Relaxed surfaces of P4CuLi24Zn7 (P3m1)

Miller indices refer to the conventional cell with roughly a = 8.5 Å, c = 8.0 Å. A slab's termination, or an adsorbate's site, needn't be the most stable one. Unless it was free, the lattice is the bulk crystal's, which may come from another functional.

A (0001) slab (2 Cu, 48 Li, 8 P and 14 Zn atoms), relaxed in r2SCAN with the first 36 atoms held:
72
Lattice="8.5136 0 0 -4.2568 7.373 0 0 0 30.196" pbc="T T F"
Li 2.208 1.275 11.866
Li 6.305 1.275 11.866
Li 4.257 4.823 11.866
Li 0 4.915 11.898
Li 0 2.437 12.557
Cu 4.257 2.458 12.602
Li -2.146 6.154 12.557
Li 2.146 6.154 12.557
P 0 0 13.532
P 4.257 0.041 13.483
P 2.164 3.666 13.483
P 6.35 3.666 13.483
Li 2.161 1.247 14.357
Li 6.353 1.247 14.357
Li 0 4.915 14.377
Li 4.257 4.878 14.357
Li 0 2.385 15.062
Li 4.257 2.458 15.134
Li -2.191 6.18 15.062
Li 2.191 6.18 15.062
Li 4.257 0.014 16.14
Li 2.141 3.679 16.14
Li 6.373 3.679 16.14
Li 0 0 16.156
Zn 2.133 1.232 17.219
Zn 6.38 1.232 17.219
Zn 4.257 4.91 17.219
Li 0 4.915 17.283
Zn 0 2.401 17.741
Zn -2.178 6.173 17.741
Zn 2.178 6.173 17.741
Zn 4.257 2.458 17.839
Li 0 0 18.922
Li 4.257 0.052 18.873
Li 2.173 3.661 18.873
Li 6.34 3.661 18.873
Li 0 1.735 7.447
Li -2.753 6.505 7.445
Li 2.754 6.505 7.447
Li 4.257 0.382 8.126
Li 2.461 3.494 8.124
Li 6.054 3.495 8.126
Li 0.001 4.915 8.832
Zn 2.07 1.195 9.282
Zn 6.443 1.195 9.282
Zn 4.257 4.983 9.282
Zn 0 2.528 9.822
Zn -2.067 6.109 9.821
Zn 2.067 6.109 9.822
Zn 4.257 2.457 9.926
Li 0 0 10.798
Li 4.257 0.03 10.872
Li 2.154 3.672 10.87
Li 6.359 3.671 10.872
Li 2.068 1.249 19.862
Li 4.209 4.958 19.862
Li 6.266 1.298 19.996
Li 0.104 4.855 20.027
Cu 4.105 2.545 20.281
Li -2.067 6.109 20.386
Li 0.015 2.407 20.932
Li 2.18 6.157 20.932
P 2.288 3.594 21.427
P -4.066 7.263 21.455
P 4.285 0.001 21.607
P -2.115 3.662 21.607
Li 2.073 1.287 22.314
Li 4.179 4.934 22.314
Li 6.763 1.011 22.524
Li 4.467 2.336 22.601
Li 0.368 4.703 22.554
Li -1.985 6.062 22.665

A (0001) slab (2 Cu, 48 Li, 8 P and 14 Zn atoms), relaxed in r2SCAN with the first 32 atoms held:
72
Lattice="8.5136 0 0 -4.2568 7.373 0 0 0 29.4392" pbc="T T F"
Li 2.208 1.275 11.866
Li 6.305 1.275 11.866
Li 4.257 4.823 11.866
Li 0 4.915 11.898
Li 0 2.437 12.557
Cu 4.257 2.458 12.602
Li -2.146 6.154 12.557
Li 2.146 6.154 12.557
P 0 0 13.532
P 4.257 0.041 13.483
P 2.164 3.666 13.483
P 6.35 3.666 13.483
Li 2.161 1.247 14.357
Li 6.353 1.247 14.357
Li 0 4.915 14.377
Li 4.257 4.878 14.357
Li 0 2.385 15.062
Li 4.257 2.458 15.134
Li -2.191 6.18 15.062
Li 2.191 6.18 15.062
Li 4.257 0.014 16.14
Li 2.141 3.679 16.14
Li 6.373 3.679 16.14
Li 0 0 16.156
Zn 2.133 1.232 17.219
Zn 6.38 1.232 17.219
Zn 4.257 4.91 17.219
Li 0 4.915 17.283
Zn 0 2.401 17.741
Zn -2.178 6.173 17.741
Zn 2.178 6.173 17.741
Zn 4.257 2.458 17.839
Li 0 2.388 7.106
Li -2.188 6.179 7.106
Li 2.188 6.179 7.106
Li 4.257 2.458 7.284
Li 4.257 0.017 8.432
Li 2.143 3.678 8.432
Li 6.37 3.678 8.432
Li 0 0 8.493
Zn 2.139 1.235 9.209
Zn 6.374 1.235 9.209
Li 0 4.915 9.189
Zn 4.257 4.903 9.209
Zn 0 2.412 9.759
Zn -2.168 6.167 9.759
Zn 2.168 6.167 9.759
Zn 4.257 2.458 9.916
Li 4.257 0.054 10.941
Li 2.175 3.66 10.941
Li 6.339 3.66 10.941
Li 0 0 10.986
Li 4.257 0.032 19.003
Li 2.156 3.67 19.003
Li 6.357 3.67 19.003
Li 0 0 19.074
Li 2.191 1.265 20.153
Li 6.322 1.265 20.153
Li 4.257 4.843 20.153
Li 0 4.915 20.156
Li 0 2.431 21.255
Cu 4.257 2.458 21.31
Li -2.151 6.157 21.255
Li 2.151 6.157 21.255
P 0 0 21.536
P 4.257 0.06 21.497
P 2.18 3.656 21.497
P 6.333 3.656 21.497
Li 2.173 1.255 22.601
Li 6.341 1.255 22.601
Li 0 4.915 22.65
Li 4.257 4.864 22.601

A (02-21) slab (4 Cu, 96 Li, 16 P and 28 Zn atoms), relaxed in r2SCAN with the first 54 atoms held:
144
Lattice="8.5136 0 0 4.2568 17.6023 0 0 0 27.4238" pbc="T T F"
Li 4.257 2.831 11.305
Li 8.514 2.864 11.28
Zn 2.178 6.445 11.547
Zn 6.336 6.445 11.547
Zn 4.257 15.211 11.624
Zn 8.514 15.324 11.614
P 2.164 1.529 12.039
P 6.35 1.529 12.039
P 4.257 10.383 12.041
P 8.514 10.356 11.984
Zn 4.257 5.443 12.475
Li 8.514 5.503 12.497
Zn 6.39 14.247 12.467
Zn 10.637 14.247 12.467
Li 6.367 8.987 12.739
Li 10.66 8.987 12.739
Cu 4.257 0.223 12.768
Li 8.514 0.173 12.767
Li 2.141 3.947 13.14
Li 6.373 3.947 13.14
Li 4.257 12.766 13.141
Li 8.514 12.757 13.12
Li 6.465 16.662 13.533
Li 10.562 16.662 13.533
Li 8.514 7.87 13.588
Li 4.257 7.803 13.659
Li 4.257 2.522 13.828
Li 6.322 11.273 13.765
Li 10.705 11.273 13.765
Li 8.514 2.426 13.864
Li 8.514 15.255 14.232
Li 2.173 6.421 14.302
Li 6.34 6.421 14.302
Li 4.257 15.277 14.299
Li 2.161 1.31 14.602
Li 6.353 1.31 14.602
Li 8.514 10.122 14.627
Li 4.257 10.088 14.652
Zn 6.336 13.702 14.894
Zn 10.691 13.702 14.894
Zn 8.514 4.865 14.971
Zn 4.257 4.979 14.961
P 4.257 0.01 15.331
P 8.514 0.038 15.389
P 2.164 8.786 15.387
P 6.35 8.786 15.387
Zn 2.133 3.902 15.815
Zn 6.38 3.902 15.815
Zn 4.257 12.7 15.822
Li 8.514 12.76 15.844
Li 8.514 7.43 16.115
Cu 4.257 7.48 16.115
Li 6.367 16.244 16.087
Li 10.66 16.244 16.087
Li 8.514 6.504 6.931
Li 4.257 5.56 7.4
Li 8.514 11.489 7.418
Li 8.514 0.933 7.482
Li 4.257 1.018 7.483
Li 6.843 14.153 7.451
Li 10.184 14.153 7.451
Li 6.311 9.618 7.563
Li 10.716 9.618 7.563
Li 1.983 4.042 7.837
Li 6.531 4.042 7.837
Li 4.257 12.693 7.778
Zn 6.509 16.832 8.289
Zn 10.518 16.832 8.289
Zn 4.257 8.013 8.39
Zn 8.514 8.423 8.49
P 4.257 3.225 8.723
Li 4.257 15.767 8.718
P 6.446 11.895 8.75
P 10.582 11.895 8.75
P 8.514 3.041 8.859
Zn 2.079 6.99 8.943
Zn 6.434 6.99 8.943
Zn 8.514 15.724 9.023
Li 2.15 1.768 9.246
Li 6.364 1.768 9.246
Li 4.257 10.55 9.307
Li 8.514 5.468 9.639
Cu 8.514 10.625 9.65
Li 8.514 13.118 9.786
Li 4.257 5.516 9.866
Li 6.249 14.324 9.891
Li 10.778 14.324 9.891
Li 8.514 0.614 10.15
Li 6.402 9.468 10.205
Li 10.625 9.468 10.205
Li 4.257 0.582 10.268
Li 2.172 3.992 10.374
Li 6.342 3.992 10.374
Li 4.257 12.68 10.513
Li 4.257 8.042 10.999
Li 8.514 7.977 10.961
Li 6.427 16.798 10.993
Li 10.6 16.798 10.993
Li 6.559 11.771 11.262
Li 10.468 11.771 11.262
Li 8.514 2.425 16.446
Li 6.346 11.173 16.432
Li 10.681 11.173 16.432
Li 4.257 2.396 16.584
Li 4.257 15.125 16.696
Li 2.18 6.363 16.938
Li 6.333 6.363 16.938
Li 8.514 15.245 16.936
Li 2.097 0.9 17.219
Li 6.417 0.9 17.219
Li 4.257 9.732 17.246
Li 8.514 9.691 17.291
Li 4.257 4.926 17.487
Li 6.343 13.683 17.578
Li 10.684 13.683 17.578
Li 8.514 4.937 17.724
Li 4.257 17.252 18.036
Li 2.146 8.569 18.089
Li 6.368 8.569 18.089
Li 8.514 17.346 18.336
Zn 2.104 3.412 18.415
Zn 6.41 3.412 18.415
Zn 4.257 12.294 18.481
P 4.257 7.244 18.577
P 8.514 7.338 18.564
Zn 8.514 12.245 18.63
P 6.348 15.946 18.651
P 10.679 15.946 18.651
Zn 8.514 2.183 18.987
Zn 6.393 11.125 19.042
Zn 10.634 11.125 19.042
Cu 4.257 14.905 18.984
Li 1.984 6.351 19.511
Li 6.529 6.351 19.511
Li 8.514 14.905 19.458
Li 4.257 2.406 19.606
Li 4.257 5.079 19.944
Li 4.257 9.499 19.891
Li 8.514 9.474 19.926
Li 1.803 0.433 19.996
Li 6.711 0.433 19.996
Li 6.145 13.592 20.127
Li 10.882 13.592 20.127
Li 8.514 4.16 20.478

A (10-10) slab (2 Cu, 48 Li, 8 P and 14 Zn atoms), relaxed in r2SCAN with the first 30 atoms held:
72
Lattice="7.9919 0 0 0 8.5136 0 0 0 28.9017" pbc="T T F"
Li 2.65 2.116 12.011
Li 5.383 2.084 12.03
P 7.984 2.093 12.024
Li 2.65 6.398 12.011
Li 5.383 6.43 12.03
P 7.984 6.421 12.024
Li 1.644 0 13.233
Zn 4.349 0 13.233
Cu 7.104 0 13.233
Li 1.572 4.257 13.305
Zn 4.25 4.257 13.289
Li 7.059 4.257 13.253
Li 6.368 2.049 14.416
Li 0.867 2.096 14.443
Li 0.867 6.417 14.443
Li 6.368 6.465 14.416
Zn 3.729 2.124 14.459
Zn 3.729 6.39 14.459
Li 5.383 0 15.639
P 7.984 0 15.65
Li 2.65 0 15.676
P 0.042 4.257 15.69
Li 2.666 4.257 15.69
Li 5.432 4.257 15.69
Li 7.059 2.146 16.909
Li 1.572 2.191 16.883
Zn 4.25 2.178 16.891
Li 1.572 6.322 16.883
Zn 4.25 6.336 16.891
Li 7.059 6.367 16.909
Li 0.933 2.101 7.038
Li 0 6.379 7.147
Zn 3.8 2.153 7.299
Li 5.42 4.531 8.007
Li 5.459 8.236 8.064
Li 6.598 2.093 8.218
Li 2.432 4.321 8.198
Li 2.45 8.494 8.276
P 7.949 4.244 8.395
P 7.963 8.5 8.391
Zn 3.997 6.433 9.399
Li 1.268 6.422 9.477
Zn 4.166 2.002 9.612
Li 1.012 2.12 9.584
Li 6.815 6.317 9.666
Li 6.538 3.627 10.411
Li 6.501 0.33 10.574
Li 3.859 4.283 10.667
Li 0.862 4.343 10.838
Zn 3.769 8.413 10.77
Li 0.918 8.456 10.834
Li 6.82 8.509 18.038
Li 3.926 8.493 18.11
Li 0.965 4.24 18.152
Zn 3.851 4.216 18.18
Li 1.206 0.031 18.6
Li 6.547 4.267 18.605
Li 5.264 1.973 19.25
P 0.025 2.155 19.327
Li 5.442 6.504 19.283
Li 2.645 6.187 19.358
P 0.058 6.431 19.399
Li 2.564 2.143 19.742
Li 6.851 0.226 20.608
Zn 4.384 4.154 20.626
Zn 4.106 8.482 20.633
Li 1.143 4.31 20.762
Cu 6.576 3.059 20.859
Li 1.53 7.708 21.176
Li 6.561 5.687 21.418
Zn 3.855 6.306 21.666
Li 4.5 2.098 22.274

A (01-11) slab (2 Cu, 48 Li, 8 P and 14 Zn atoms), relaxed in r2SCAN with the first 28 atoms held:
72
Lattice="8.5136 0 0 4.2568 10.8734 0 0 0 24.747" pbc="T T F"
Zn 2.133 3.576 10.5
Zn 6.38 3.576 10.5
Li 4.257 1.957 10.663
Li 8.514 1.96 10.685
Li 2.066 0.347 10.819
Li 6.448 0.347 10.819
Li 4.257 9.819 11.299
Li 8.514 9.859 11.285
P 6.35 8.354 11.596
P 10.677 8.354 11.596
Li 8.514 6.841 11.872
Cu 4.257 6.888 11.888
Li 2.208 5.545 12.258
Li 6.305 5.545 12.258
Li 4.257 3.991 12.489
Zn 2.079 2.31 12.641
Zn 6.434 2.31 12.641
Li 8.514 3.992 12.56
Zn 8.514 1.071 13.216
Li 4.257 1.121 13.255
Li 6.373 10.316 13.388
Li 10.654 10.316 13.388
Li 8.514 8.647 13.609
Li 4.257 8.749 13.604
Li 6.353 7.357 13.967
Li 10.674 7.357 13.967
P 4.257 5.896 14.261
P 8.514 5.905 14.324
Li 8.514 6.375 5.883
Li 4.257 9.266 7.121
Li 8.514 9.364 7.065
Zn 6.271 7.35 7.254
Zn 10.756 7.35 7.254
Zn 4.257 6.091 7.779
Li 1.922 4.728 7.998
Li 6.592 4.728 7.998
Li 2.136 0.916 8.248
Li 6.378 0.916 8.248
Li 8.514 2.542 8.379
Li 4.257 2.901 8.37
Li 8.514 6.965 8.484
P 0 0 9.018
P 4.257 0.115 8.991
Li 6.62 9.283 9.175
Li 10.407 9.283 9.175
Li 4.257 8.116 9.595
Zn 8.514 4.737 9.947
Li 6.292 6.518 9.962
Li 10.735 6.518 9.962
Zn 4.257 4.954 10.071
Li 1.631 3.952 14.566
Li 6.883 3.952 14.566
Li 2.185 1.435 15.142
Li 6.328 1.435 15.142
Li 4.257 3.595 15.215
Zn 4.257 10.659 15.481
Zn 8.514 10.553 15.597
Zn 6.396 9.38 15.847
Zn 10.631 9.38 15.847
Li 2.405 5.821 16.022
Li 6.108 5.821 16.022
Li 8.514 7.755 16.124
Li 4.257 7.909 16.118
Cu 8.514 2.164 16.199
Li 8.514 4.694 16.485
P 2.068 3.295 17.018
P 6.445 3.295 17.018
Li 4.257 1.826 17.081
Li 1.723 0.638 17.482
Li 6.791 0.638 17.482
Li 4.257 4.281 17.937
Li 8.514 3.161 18.47
